Relaxed structures from a DFT study of these cases, among others:
- tricarbonyl(1,3-cyclohexadiene)ruthenium adsorbed on a full inhibitor layer of ethanol (bound by EtOH → C2H5O* + ½ H2; 5.7 per nm²) on bare Ru(0001)
- the reaction Ru(chd)(CO)3 → Ru(chd)(CO)2* + CO* (Ru(chd)(CO)3 = tricarbonyl(1,3-cyclohexadiene)ruthenium) at a full inhibitor layer of ethanol (bound by EtOH → C2H5O* + ½ H2; 5.7 per nm²) on bare Ru(0001)
- the reaction Ru(chd)(CO)3 → C9H7O3Ru* + H* (by C-H scission; Ru(chd)(CO)3 = tricarbonyl(1,3-cyclohexadiene)ruthenium) at a full inhibitor layer of ethanol (bound by EtOH → C2H5O* + ½ H2; 5.7 per nm²) on bare Ru(0001)
- the reaction [C2H5O]* + Ru(chd)(CO)3 → [C2H5O]Ru(chd)(CO)2* + CO (Ru(chd)(CO)3 = tricarbonyl(1,3-cyclohexadiene)ruthenium) at a full inhibitor layer of ethanol (bound by EtOH → C2H5O* + ½ H2; 5.7 per nm²) on bare Ru(0001)
- tricarbonyl(1,3-cyclohexadiene)ruthenium adsorbed on a full inhibitor layer of ethanol (bound by EtOH → C2H5O* + ½ H2; 5.7 per nm²), less one molecule per cell, on bare Ru(0001)
- the reaction Ru(chd)(CO)3 → C9H7O3Ru* + H* (by C-H scission; Ru(chd)(CO)3 = tricarbonyl(1,3-cyclohexadiene)ruthenium) at a full inhibitor layer of ethanol (bound by EtOH → C2H5O* + ½ H2; 5.7 per nm²), less one molecule per cell, on bare Ru(0001)
- the reaction Ru(chd)(CO)3 → Ru(chd)(CO)2* + CO* (Ru(chd)(CO)3 = tricarbonyl(1,3-cyclohexadiene)ruthenium) at a full inhibitor layer of ethanol (bound by EtOH → C2H5O* + ½ H2; 5.7 per nm²), less one molecule per cell, on bare Ru(0001)
- the reaction Ru(chd)(CO)3 → Ru(chd)(CO)3* (between the inhibitors; Ru(chd)(CO)3 = tricarbonyl(1,3-cyclohexadiene)ruthenium) at a full inhibitor layer of ethanol (bound by EtOH → C2H5O* + ½ H2; 5.7 per nm²), less one molecule per cell, on bare Ru(0001)

They can include metastable forms and reference structures, such as a clean host or a free molecule. Learned potentials proposed many of the starting structures, and made any amorphous part.

A slab (C18H45O9Ru100), relaxed in r2SCAN+rVV10 with the first 50 atoms held:
172
Lattice="13.485 0 0 -6.7425 11.6784 0 0 0 25" pbc="T T F"
Ru 0 1.557 6
Ru 2.697 1.557 6
Ru 5.394 1.557 6
Ru 8.091 1.557 6
Ru 10.788 1.557 6
Ru -1.349 3.893 6
Ru 1.348 3.893 6
Ru 4.045 3.893 6
Ru 6.742 3.893 6
Ru 9.439 3.893 6
Ru -2.697 6.229 6
Ru 0 6.229 6
Ru 2.697 6.229 6
Ru 5.394 6.229 6
Ru 8.091 6.229 6
Ru -4.046 8.564 6
Ru -1.349 8.564 6
Ru 1.348 8.564 6
Ru 4.045 8.564 6
Ru 6.742 8.564 6
Ru -5.394 10.9 6
Ru -2.697 10.9 6
Ru 0 10.9 6
Ru 2.697 10.9 6
Ru 5.394 10.9 6
Ru 1.348 0.779 8.126
Ru 4.045 0.779 8.126
Ru 6.742 0.779 8.126
Ru 9.439 0.779 8.126
Ru 12.136 0.779 8.126
Ru 0 3.114 8.126
Ru 2.697 3.114 8.126
Ru 5.394 3.114 8.126
Ru 8.091 3.114 8.126
Ru 10.788 3.114 8.126
Ru -1.349 5.45 8.126
Ru 1.348 5.45 8.126
Ru 4.045 5.45 8.126
Ru 6.742 5.45 8.126
Ru 9.439 5.45 8.126
Ru -2.697 7.786 8.126
Ru 0 7.786 8.126
Ru 2.697 7.786 8.126
Ru 5.394 7.786 8.126
Ru 8.091 7.786 8.126
Ru -4.046 10.121 8.126
Ru -1.349 10.121 8.126
Ru 1.348 10.121 8.126
Ru 4.045 10.121 8.126
Ru 6.742 10.121 8.126
Ru 0.014 1.55 10.24
Ru 2.678 1.55 10.242
Ru 8.09 1.565 10.248
Ru -1.352 3.909 10.247
Ru 4.053 3.905 10.245
Ru 6.743 3.875 10.248
Ru 0.004 6.227 10.228
Ru 8.108 6.242 10.246
Ru -4.05 8.552 10.246
Ru 4.047 8.56 10.248
Ru 6.745 8.558 10.236
Ru -2.696 10.908 10.247
Ru 2.712 10.899 10.233
Ru 5.403 1.554 10.255
Ru 10.782 1.551 10.253
Ru 1.354 3.899 10.276
Ru 9.443 3.887 10.255
Ru -2.698 6.221 10.291
Ru 2.704 6.223 10.269
Ru 5.382 6.224 10.272
Ru -1.334 8.563 10.259
Ru 1.343 8.556 10.27
Ru -5.398 10.908 10.271
Ru -0.009 10.9 10.258
Ru 5.392 10.9 10.266
Ru 4.047 0.822 12.293
Ru 6.783 0.766 12.313
Ru 9.406 0.768 12.306
Ru 12.126 0.809 12.301
Ru -0.026 3.086 12.28
Ru 2.75 3.117 12.294
Ru 5.354 3.099 12.312
Ru 10.83 3.087 12.305
Ru 8.1 3.16 12.312
Ru 6.754 5.402 12.276
Ru 9.424 5.419 12.318
Ru -1.316 5.468 12.315
Ru 1.351 5.461 12.32
Ru 4.025 5.476 12.308
Ru 0.009 7.746 12.319
Ru -2.725 7.811 12.306
Ru 2.764 7.829 12.34
Ru 5.442 7.763 12.32
Ru 8.032 7.797 12.324
Ru -4.011 10.104 12.281
Ru -1.401 10.094 12.313
Ru 4.018 10.096 12.313
Ru 6.725 10.113 12.277
Ru 1.313 10.153 12.279
Ru 1.348 0.748 12.372
O 8.087 0.027 13.871
O -1.304 2.338 13.863
O 4.024 2.369 13.867
O 8.186 4.558 13.919
O 0.014 6.146 13.871
O -2.727 9.413 13.87
O 6.699 8.056 13.998
O 3.063 9.237 13.981
O 1.481 0.736 14.354
H -5.334 10.394 14.788
H 6.706 6.179 14.856
H 10.576 4.208 14.971
H 6.634 11.253 15.01
H 0.858 3.92 15.08
H 4.198 4.693 15.133
H 4.776 9.042 15.111
C -5.755 11.356 15.128
H 5.834 0.187 15.164
C 6.686 7.232 15.16
C 3.691 9.104 15.247
H 11.191 0.377 15.324
C -1.2 2.218 15.276
C 3.883 2.569 15.274
C 8.464 4.225 15.279
C 0.04 5.903 15.281
C -2.708 9.676 15.267
C 1.191 11.519 15.274
H 8.347 3.142 15.401
H 2.056 5.18 15.367
H 3.352 6.997 15.381
H -0.639 9.126 15.418
H -2.608 10.759 15.402
H -0.216 1.798 15.487
H 2.814 2.593 15.499
H 5.658 3.765 15.47
H 8.786 7.471 15.462
H 1.144 10.442 15.469
H 6.764 1.616 15.61
H 10.204 1.82 15.577
C 1.054 4.842 15.633
H -0.969 5.608 15.588
H 9.966 5.735 15.6
H -1.241 3.222 15.711
C 4.591 3.836 15.691
C 9.859 4.652 15.666
H 5.744 7.395 15.694
H -3.672 9.378 15.686
H 8.823 0.231 15.776
C 6.685 0.536 15.755
C 11.167 1.358 15.806
H 4.31 1.7 15.786
H 0.283 6.846 15.779
H -1.777 7.842 15.847
H 3.485 10.018 15.82
H 7.717 4.712 15.916
C -1.586 8.913 15.923
C 7.864 7.574 16.039
C 3.155 7.894 15.974
H 2.075 7.984 16.113
H 7.79 8.605 16.391
C -5.411 11.579 16.594
H 10.095 4.329 16.685
H 1.025 4.627 16.706
H -4.329 11.632 16.728
H 6.498 0.33 16.813
H 4.458 4.022 16.761
H 11.252 1.229 16.889
H 7.915 6.914 16.909
H 0.904 0.837 16.958
H 3.624 7.783 16.956
H -1.497 9.18 16.98
H -5.8 10.766 17.213

A slab (C27H53O12Ru101, net moment 0.8 μB), relaxed in r2SCAN+rVV10 with the first 50 atoms held:
193
Lattice="13.485 0 0 -6.7425 11.6784 0 0 0 30" pbc="T T F"
Ru 0 1.557 6
Ru 2.697 1.557 6
Ru 5.394 1.557 6
Ru 8.091 1.557 6
Ru 10.788 1.557 6
Ru -1.349 3.893 6
Ru 1.348 3.893 6
Ru 4.045 3.893 6
Ru 6.742 3.893 6
Ru 9.439 3.893 6
Ru -2.697 6.229 6
Ru 0 6.229 6
Ru 2.697 6.229 6
Ru 5.394 6.229 6
Ru 8.091 6.229 6
Ru -4.046 8.564 6
Ru -1.349 8.564 6
Ru 1.348 8.564 6
Ru 4.045 8.564 6
Ru 6.742 8.564 6
Ru -5.394 10.9 6
Ru -2.697 10.9 6
Ru 0 10.9 6
Ru 2.697 10.9 6
Ru 5.394 10.9 6
Ru 1.348 0.779 8.126
Ru 4.045 0.779 8.126
Ru 6.742 0.779 8.126
Ru 9.439 0.779 8.126
Ru 12.136 0.779 8.126
Ru 0 3.114 8.126
Ru 2.697 3.114 8.126
Ru 5.394 3.114 8.126
Ru 8.091 3.114 8.126
Ru 10.788 3.114 8.126
Ru -1.349 5.45 8.126
Ru 1.348 5.45 8.126
Ru 4.045 5.45 8.126
Ru 6.742 5.45 8.126
Ru 9.439 5.45 8.126
Ru -2.697 7.786 8.126
Ru 0 7.786 8.126
Ru 2.697 7.786 8.126
Ru 5.394 7.786 8.126
Ru 8.091 7.786 8.126
Ru -4.046 10.121 8.126
Ru -1.349 10.121 8.126
Ru 1.348 10.121 8.126
Ru 4.045 10.121 8.126
Ru 6.742 10.121 8.126
Ru 2.681 1.549 10.24
Ru 0.016 1.551 10.239
Ru 8.092 1.565 10.247
Ru -1.35 3.909 10.246
Ru 6.744 3.874 10.247
Ru -0.001 6.23 10.216
Ru 8.108 6.242 10.245
Ru -4.051 8.552 10.246
Ru 4.049 8.559 10.246
Ru 6.745 8.558 10.236
Ru -2.696 10.906 10.245
Ru 2.712 10.9 10.232
Ru 5.404 1.552 10.253
Ru 10.782 1.551 10.252
Ru 1.356 3.899 10.285
Ru 4.056 3.905 10.251
Ru 9.444 3.886 10.254
Ru -2.697 6.221 10.29
Ru 2.705 6.221 10.276
Ru 5.386 6.225 10.263
Ru -1.335 8.564 10.258
Ru 1.342 8.554 10.267
Ru -5.397 10.91 10.269
Ru -0.009 10.9 10.256
Ru 5.393 10.9 10.266
Ru 4.052 0.816 12.29
Ru 6.784 0.765 12.313
Ru 9.407 0.767 12.306
Ru 12.125 0.808 12.298
Ru -0.037 3.08 12.284
Ru 2.755 3.092 12.319
Ru 5.368 3.085 12.314
Ru 10.83 3.087 12.304
Ru 8.1 3.161 12.312
Ru 6.758 5.399 12.275
Ru 9.422 5.418 12.316
Ru -1.314 5.469 12.313
Ru 1.335 5.474 12.347
Ru 4.051 5.492 12.323
Ru -2.726 7.814 12.306
Ru 0.007 7.75 12.316
Ru 2.766 7.842 12.337
Ru 5.439 7.762 12.319
Ru 8.03 7.798 12.322
Ru -4.012 10.104 12.28
Ru -1.401 10.094 12.313
Ru 4.021 10.097 12.311
Ru 6.728 10.112 12.277
Ru 1.313 10.152 12.277
Ru 1.344 0.75 12.371
H 2.661 4.712 13.334
O 8.092 0.016 13.861
O -1.313 2.337 13.863
O 4.052 2.311 13.867
O 8.179 4.565 13.907
O -0.016 6.174 13.876
O -2.736 9.427 13.866
O 6.702 8.063 13.993
O 3.069 9.235 13.982
O 1.45 0.725 14.351
H -5.357 10.378 14.761
H 6.7 6.188 14.855
H 6.593 11.219 14.939
H 10.551 4.185 14.985
H 4.784 9.038 15.109
C -5.801 11.331 15.098
H 5.864 0.172 15.229
H 0.829 3.981 15.159
H 4.264 4.654 15.191
C 6.699 7.241 15.159
C 3.698 9.082 15.246
H 11.198 0.38 15.348
C -1.207 2.23 15.278
C 3.928 2.524 15.279
C 8.438 4.236 15.276
C -0.023 5.961 15.293
H 3.396 6.966 15.337
C -2.709 9.701 15.266
C 1.221 11.492 15.268
H 8.301 3.157 15.403
H 5.729 3.684 15.359
H 8.806 7.469 15.429
H -0.656 9.105 15.397
H 1.165 10.413 15.447
H -2.591 10.782 15.395
H -0.219 1.819 15.489
H 2.861 2.586 15.515
H 6.819 1.597 15.648
H 10.2 1.82 15.59
H 1.992 5.248 15.551
H -1.042 5.674 15.576
H 9.96 5.724 15.605
H -1.257 3.237 15.705
C 4.686 3.768 15.675
C 9.835 4.642 15.673
C 0.971 4.908 15.719
H 5.767 7.416 15.706
H -3.678 9.423 15.688
H 8.869 0.187 15.753
C 6.738 0.517 15.787
C 11.167 1.367 15.819
H 4.328 1.644 15.793
H 0.205 6.914 15.775
H -1.822 7.85 15.839
H 3.479 9.98 15.839
H 7.693 4.736 15.901
C 3.179 7.849 15.946
C -1.601 8.916 15.915
C 7.892 7.571 16.021
H 2.096 7.917 16.078
H 7.83 8.598 16.384
C -5.51 11.536 16.576
H 10.053 4.319 16.695
H -4.437 11.642 16.741
H 6.589 0.309 16.85
H 4.659 3.902 16.758
H 0.837 4.704 16.785
H 11.254 1.25 16.902
H 7.953 6.902 16.883
H 3.642 7.728 16.929
H 0.742 0.758 16.95
H -1.498 9.183 16.968
H -5.87 10.688 17.166
H 1.145 2.824 18.024
O 7.201 3.245 18.14
H 2.891 4.527 18.06
O -2.418 11.14 18.326
C 6.303 2.832 18.732
C 4.511 0.509 18.773
C 1.815 2.896 18.872
C 2.79 3.841 18.893
H 1.612 0.881 19.521
Ru 4.841 2.12 19.732
C 1.717 1.879 19.959
C 3.647 4.055 20.042
H 4.191 4.986 20.128
H 0.795 2.037 20.543
C 2.921 1.92 20.879
C 5.997 1.47 21.06
C 3.55 3.176 21.141
H 2.915 1.195 21.685
O 6.747 1.017 21.807
H 4.015 3.412 22.089

A slab (C27H53O12Ru101), relaxed in r2SCAN+rVV10 with the first 50 atoms held:
193
Lattice="13.485 0 0 -6.7425 11.6784 0 0 0 30" pbc="T T F"
Ru 0 1.557 6
Ru 2.697 1.557 6
Ru 5.394 1.557 6
Ru 8.091 1.557 6
Ru 10.788 1.557 6
Ru -1.349 3.893 6
Ru 1.348 3.893 6
Ru 4.045 3.893 6
Ru 6.742 3.893 6
Ru 9.439 3.893 6
Ru -2.697 6.229 6
Ru 0 6.229 6
Ru 2.697 6.229 6
Ru 5.394 6.229 6
Ru 8.091 6.229 6
Ru -4.046 8.564 6
Ru -1.349 8.564 6
Ru 1.348 8.564 6
Ru 4.045 8.564 6
Ru 6.742 8.564 6
Ru -5.394 10.9 6
Ru -2.697 10.9 6
Ru 0 10.9 6
Ru 2.697 10.9 6
Ru 5.394 10.9 6
Ru 1.348 0.779 8.126
Ru 4.045 0.779 8.126
Ru 6.742 0.779 8.126
Ru 9.439 0.779 8.126
Ru 12.136 0.779 8.126
Ru 0 3.114 8.126
Ru 2.697 3.114 8.126
Ru 5.394 3.114 8.126
Ru 8.091 3.114 8.126
Ru 10.788 3.114 8.126
Ru -1.349 5.45 8.126
Ru 1.348 5.45 8.126
Ru 4.045 5.45 8.126
Ru 6.742 5.45 8.126
Ru 9.439 5.45 8.126
Ru -2.697 7.786 8.126
Ru 0 7.786 8.126
Ru 2.697 7.786 8.126
Ru 5.394 7.786 8.126
Ru 8.091 7.786 8.126
Ru -4.046 10.121 8.126
Ru -1.349 10.121 8.126
Ru 1.348 10.121 8.126
Ru 4.045 10.121 8.126
Ru 6.742 10.121 8.126
Ru 5.391 1.555 10.246
Ru 10.779 1.556 10.249
Ru -1.34 3.892 10.239
Ru -2.71 6.22 10.229
Ru 0.011 6.225 10.234
Ru 2.694 6.219 10.245
Ru 5.396 6.213 10.222
Ru 8.108 6.229 10.232
Ru -1.335 8.582 10.235
Ru 4.055 8.57 10.249
Ru 6.744 8.576 10.238
Ru -0.001 10.906 10.238
Ru 2.715 10.893 10.238
Ru 8.083 1.545 10.265
Ru 0.039 1.571 10.269
Ru 2.676 1.578 10.276
Ru 1.36 3.874 10.258
Ru 4.041 3.896 10.278
Ru 6.737 3.886 10.274
Ru 9.438 3.9 10.253
Ru -4.046 8.565 10.258
Ru 1.351 8.567 10.252
Ru -5.386 10.912 10.265
Ru -2.683 10.898 10.252
Ru 5.384 10.902 10.263
Ru 4.049 0.735 12.291
Ru 9.439 0.745 12.309
Ru 12.098 0.807 12.271
Ru 8.14 3.135 12.273
Ru 10.816 3.098 12.274
Ru 9.462 5.444 12.342
Ru -1.341 5.523 12.261
Ru 1.343 5.486 12.312
Ru 4.064 5.515 12.313
Ru 6.79 5.484 12.286
Ru 5.445 7.737 12.27
Ru -2.655 7.759 12.254
Ru -0.019 7.777 12.278
Ru 2.704 7.793 12.282
Ru 8.049 7.767 12.277
Ru -4.054 10.097 12.288
Ru 6.733 10.118 12.276
Ru 1.333 10.176 12.257
Ru 5.485 3.094 12.387
Ru -1.406 10.104 12.352
Ru 4.038 10.07 12.358
Ru 1.29 0.681 12.462
Ru 6.775 0.81 12.456
Ru -0.054 3.14 12.453
Ru 2.762 3.159 12.609
C 4.239 4.096 13.751
O -1.295 6.994 13.835
O 11.976 2.45 13.897
O 6.803 7.033 13.878
O 1.381 11.524 13.878
C 2.925 1.663 14.003
O 6.117 2.004 14.033
C 1.205 4.033 14.028
H 2.601 8.129 14.209
O 9.757 5.632 14.293
O -1.665 10.022 14.314
H 6.596 10.077 14.288
H -3.745 10.303 14.322
O 3.804 0.916 14.443
O 1.133 5.22 14.416
O 3.907 9.776 14.365
O 0.893 0.176 14.507
H 4.357 7.766 14.48
H 5.579 11.518 14.573
C 3.572 8.5 14.742
H -3.165 8.646 14.688
Ru 1.287 2.253 14.781
C -2.91 9.71 14.829
C 6.541 11.065 14.85
H 9.255 3.75 14.937
O 4.412 4.35 14.915
H 7.975 4.943 15.016
H 1.209 9.853 15.042
H 7.833 2.159 15.15
C 6.781 2.462 15.203
C -1.589 2.893 15.248
H 6.739 3.551 15.2
H -1.91 3.94 15.239
C 9.051 4.807 15.171
C 1.061 10.927 15.161
C -1.273 6.834 15.258
C 7.03 7.372 15.253
H -0.006 11.085 15.316
H 8.106 7.285 15.435
H 6.754 8.421 15.366
H 10.03 1.915 15.504
H -1.134 5.772 15.463
H 0.789 7.345 15.475
H -2.258 7.115 15.638
H -0.578 2.877 15.704
H -0.34 8.703 15.701
C -0.174 7.645 15.889
C 10.973 2.015 16.041
H 5.175 6.529 15.979
H 2.955 11.226 16.114
H 11.391 1.018 16.172
H 3.407 2.901 16.209
H 6.558 5.493 16.248
C 6.233 6.532 16.226
C 3.251 8.335 16.222
C -2.988 10.067 16.305
C 6.527 10.711 16.321
C 1.902 11.428 16.303
H 3.06 7.282 16.436
H -2.824 11.135 16.443
H 8.501 0.809 16.498
H 6.018 0.869 16.469
C 6.122 1.953 16.467
C 2.375 3.03 16.495
H 2.367 5.172 16.466
H 2.381 8.911 16.525
H 5.669 10.074 16.535
H 5.134 2.392 16.58
C 9.398 5.09 16.624
H 7.445 10.203 16.616
H -3.961 9.794 16.717
H 0.022 4.763 16.753
H 10.458 4.921 16.824
H 4.108 8.654 16.819
H -2.218 9.514 16.849
H 2.134 0.914 16.89
C 1.661 1.891 16.936
H 9.168 6.125 16.888
H 6.434 11.624 16.907
H 10.78 2.442 17.026
H -0.156 7.468 16.968
C 2.096 4.36 17.141
H 6.357 6.949 17.23
H 1.6 10.889 17.206
H 6.726 2.248 17.331
H 8.817 4.436 17.28
C 0.653 4.521 17.618
C 0.603 2.07 17.929
H 2.771 4.428 18.007
C 0.143 3.281 18.281
H 0.568 5.38 18.29
H 0.211 1.188 18.425
H -0.626 3.369 19.042

A slab (C26H53O11Ru101), relaxed in r2SCAN+rVV10 with the first 50 atoms held:
191
Lattice="13.485 0 0 -6.7425 11.6784 0 0 0 30" pbc="T T F"
Ru 0 1.557 6
Ru 2.697 1.557 6
Ru 5.394 1.557 6
Ru 8.091 1.557 6
Ru 10.788 1.557 6
Ru -1.349 3.893 6
Ru 1.348 3.893 6
Ru 4.045 3.893 6
Ru 6.742 3.893 6
Ru 9.439 3.893 6
Ru -2.697 6.229 6
Ru 0 6.229 6
Ru 2.697 6.229 6
Ru 5.394 6.229 6
Ru 8.091 6.229 6
Ru -4.046 8.564 6
Ru -1.349 8.564 6
Ru 1.348 8.564 6
Ru 4.045 8.564 6
Ru 6.742 8.564 6
Ru -5.394 10.9 6
Ru -2.697 10.9 6
Ru 0 10.9 6
Ru 2.697 10.9 6
Ru 5.394 10.9 6
Ru 1.348 0.779 8.126
Ru 4.045 0.779 8.126
Ru 6.742 0.779 8.126
Ru 9.439 0.779 8.126
Ru 12.136 0.779 8.126
Ru 0 3.114 8.126
Ru 2.697 3.114 8.126
Ru 5.394 3.114 8.126
Ru 8.091 3.114 8.126
Ru 10.788 3.114 8.126
Ru -1.349 5.45 8.126
Ru 1.348 5.45 8.126
Ru 4.045 5.45 8.126
Ru 6.742 5.45 8.126
Ru 9.439 5.45 8.126
Ru -2.697 7.786 8.126
Ru 0 7.786 8.126
Ru 2.697 7.786 8.126
Ru 5.394 7.786 8.126
Ru 8.091 7.786 8.126
Ru -4.046 10.121 8.126
Ru -1.349 10.121 8.126
Ru 1.348 10.121 8.126
Ru 4.045 10.121 8.126
Ru 6.742 10.121 8.126
Ru 5.397 1.555 10.243
Ru 1.352 3.879 10.237
Ru -2.714 6.221 10.234
Ru 0.011 6.221 10.233
Ru 5.384 6.213 10.236
Ru 8.102 6.225 10.236
Ru -1.34 8.579 10.237
Ru 6.744 8.569 10.241
Ru -2.691 10.896 10.249
Ru -0.007 10.899 10.245
Ru 2.716 10.895 10.245
Ru 0.031 1.569 10.27
Ru 2.667 1.575 10.275
Ru 8.095 1.554 10.256
Ru 10.778 1.554 10.255
Ru -1.339 3.89 10.251
Ru 4.036 3.891 10.271
Ru 6.75 3.892 10.257
Ru 9.431 3.895 10.277
Ru 2.707 6.227 10.256
Ru -4.047 8.566 10.261
Ru 1.354 8.56 10.256
Ru 4.052 8.574 10.258
Ru -5.388 10.907 10.266
Ru 5.385 10.901 10.267
Ru 9.443 0.728 12.32
Ru 4.07 0.757 12.268
Ru 6.761 0.764 12.345
Ru 12.103 0.806 12.282
Ru 5.435 3.143 12.296
Ru 8.049 3.1 12.317
Ru 10.806 3.094 12.283
Ru 4.053 5.422 12.286
Ru -1.347 5.527 12.262
Ru 1.362 5.483 12.305
Ru 6.74 5.486 12.297
Ru 9.456 5.452 12.339
Ru 5.437 7.737 12.272
Ru -2.663 7.755 12.262
Ru -0.024 7.773 12.278
Ru 2.704 7.793 12.293
Ru 8.053 7.775 12.283
Ru -4.057 10.101 12.292
Ru -1.401 10.113 12.346
Ru 6.74 10.116 12.284
Ru 1.338 10.171 12.264
Ru 1.296 0.693 12.424
Ru 4.048 10.073 12.366
Ru -0.07 3.136 12.47
Ru 2.789 3.155 12.497
O -1.288 7.007 13.841
O 6.674 2.418 13.89
O 12.002 2.411 13.91
O 6.785 7.039 13.878
O 1.402 11.517 13.898
C 3.174 1.893 14.013
C 1.158 4.068 13.964
O 9.78 5.679 14.279
H 2.643 8.179 14.256
O -1.644 10.053 14.312
H 6.827 10.162 14.338
H -3.713 10.37 14.342
O 4.013 1.06 14.385
O 1.061 5.249 14.384
O 3.984 9.797 14.376
O 1.079 0.282 14.494
H 4.384 7.777 14.48
H 5.772 11.592 14.554
H -3.159 8.695 14.685
Ru 1.51 2.358 14.804
C 3.627 8.529 14.768
C -2.889 9.755 14.836
H 9.317 3.8 14.941
C 6.737 11.165 14.865
H 8.02 4.974 15.021
H 1.418 9.805 15.026
C 9.098 4.853 15.171
C 1.146 10.852 15.155
C 6.876 2.634 15.286
C -1.446 2.761 15.279
C -1.245 6.852 15.264
C 6.819 7.355 15.272
H 0.066 10.88 15.301
H -1.621 3.839 15.361
H 0.819 7.382 15.432
H 6.403 8.361 15.384
H 7.923 2.391 15.485
H 6.743 3.701 15.465
H -1.105 5.79 15.474
H 5.083 6.12 15.63
H 7.87 7.387 15.58
H 10.057 2.076 15.662
H -0.426 2.564 15.687
H -2.223 7.14 15.655
H -0.311 8.723 15.716
C -0.135 7.662 15.879
H 5.933 0.808 15.982
H 3.524 3.667 15.968
H 11.307 0.901 16.053
C 11.055 1.958 16.082
C 6.03 6.372 16.114
C 5.984 1.865 16.23
H 4.973 2.26 16.244
H 2.966 11.277 16.203
H 6.578 5.448 16.285
C 3.363 8.385 16.261
C -2.939 10.088 16.318
C 6.696 10.875 16.349
C 1.896 11.425 16.327
C 2.527 3.458 16.351
H 8.429 0.802 16.479
H 1.898 5.513 16.49
H 3.19 7.336 16.505
H -2.786 11.155 16.471
C 9.454 5.15 16.618
H 2.501 8.96 16.588
H 5.823 10.261 16.573
H 3.006 1.365 16.742
H -3.898 9.795 16.749
H -5.886 10.364 16.682
C 2.253 2.142 16.831
H 10.514 4.974 16.812
H 4.239 8.728 16.816
H -2.149 9.539 16.836
H 13.349 0.135 16.898
H -0.195 4.432 16.939
H 9.235 6.19 16.873
H -0.085 7.462 16.954
H 11.047 2.29 17.123
C 1.943 4.622 17.115
H 5.81 6.813 17.089
H 6.402 1.97 17.237
H 1.573 10.897 17.23
H 8.875 4.505 17.285
C 0.569 4.342 17.724
C 1.286 1.982 17.914
H 2.649 4.836 17.932
C 0.506 2.984 18.35
H 1.224 1.008 18.389
H 0.32 5.114 18.457
H -0.193 2.815 19.162
